Relaxed structures: CaFI on BiITe

In the stack, the two sheets are strained by up to about 3% to share a cell.

The stack (Bi12Ca24F24I36Te12), relaxed in r2SCAN+rVV10:
108
Lattice="12.8384 0 0 -4.6921 15.1137 0 0 0 27.4451" pbc="T T F"
I 2.136 1.271 6.976
I 6.418 1.28 6.979
I 10.691 1.28 6.982
I -0.111 5.057 6.977
I 4.173 5.063 6.976
I 8.445 5.065 6.978
I -2.361 8.837 6.983
I 1.922 8.836 6.983
I 6.195 8.843 6.984
I -0.318 12.606 6.982
I 3.959 12.616 6.986
I 8.236 12.612 6.985
Bi 2.038 3.776 9.058
Bi 6.316 3.778 9.076
Bi 10.587 3.779 9.066
Bi -0.21 7.558 9.07
Bi 4.073 7.556 9.083
Bi 8.345 7.558 9.079
Bi -2.45 11.334 9.082
Bi 1.831 11.333 9.088
Bi 6.107 11.334 9.092
Bi -0.409 15.11 9.071
Bi 3.865 15.112 9.085
Bi 8.145 15.111 9.074
Te -0.09 2.511 10.781
Te 4.193 2.491 10.793
Te 8.468 2.507 10.81
Te 1.935 6.266 10.792
Te 6.217 6.275 10.816
Te 10.49 6.286 10.794
Te -0.303 10.053 10.812
Te 3.978 10.053 10.827
Te 8.255 10.063 10.82
Te -2.53 13.843 10.804
Te 1.745 13.833 10.818
Te 6.023 13.846 10.82
I 8.672 0.789 14.621
I 3.598 3.336 14.65
I 7.504 4.576 14.613
I -1.43 5.828 14.649
I 6.331 8.36 14.614
I -2.614 9.61 14.616
I 1.273 10.885 14.621
I 5.152 12.129 14.621
I -3.811 13.386 14.636
I 0.079 14.663 14.618
I -0.282 2.047 14.67
I 2.449 7.115 14.653
Ca 2.254 0.798 16.282
Ca 6.144 2.058 16.275
Ca 10.029 3.317 16.281
Ca 1.081 4.58 16.287
Ca 4.973 5.84 16.278
Ca 8.858 7.098 16.275
Ca -0.092 8.36 16.279
Ca 3.799 9.619 16.276
Ca 7.684 10.874 16.274
Ca -1.265 12.135 16.274
Ca 2.625 13.393 16.273
Ca 6.51 14.649 16.28
F 0.312 0.165 17.53
F 6.73 0.169 17.53
F 4.201 1.428 17.523
F 10.614 1.427 17.534
F 1.669 2.689 17.536
F 8.086 2.689 17.521
F -0.863 3.948 17.531
F 5.56 3.948 17.531
F 3.027 5.209 17.528
F 9.443 5.207 17.529
F 0.495 6.47 17.535
F 6.914 6.468 17.52
F -2.036 7.728 17.524
F 4.388 7.727 17.534
F 1.852 8.989 17.526
F 8.273 8.985 17.528
F -0.679 10.248 17.529
F 5.741 10.246 17.522
F -3.208 11.503 17.523
F 3.212 11.505 17.532
F 0.68 12.765 17.521
F 7.098 12.762 17.533
F -1.851 14.024 17.529
F 4.567 14.024 17.523
Ca 8.673 0.799 18.784
Ca -0.276 2.058 18.782
Ca 3.613 3.318 18.782
Ca 7.499 4.579 18.784
Ca -1.449 5.838 18.783
Ca 2.44 7.098 18.782
Ca 6.326 8.358 18.784
Ca -2.622 9.616 18.784
Ca 1.267 10.876 18.783
Ca 5.153 12.135 18.783
Ca -3.796 13.393 18.783
Ca 0.094 14.653 18.784
I 2.255 0.799 20.425
I 6.142 2.059 20.425
I 10.03 3.318 20.424
I 1.081 4.578 20.426
I 4.97 5.838 20.425
I 8.857 7.097 20.424
I -0.092 8.357 20.425
I 3.796 9.616 20.426
I 7.685 10.875 20.425
I -1.265 12.135 20.425
I 2.623 13.395 20.425
I 6.511 14.653 20.425
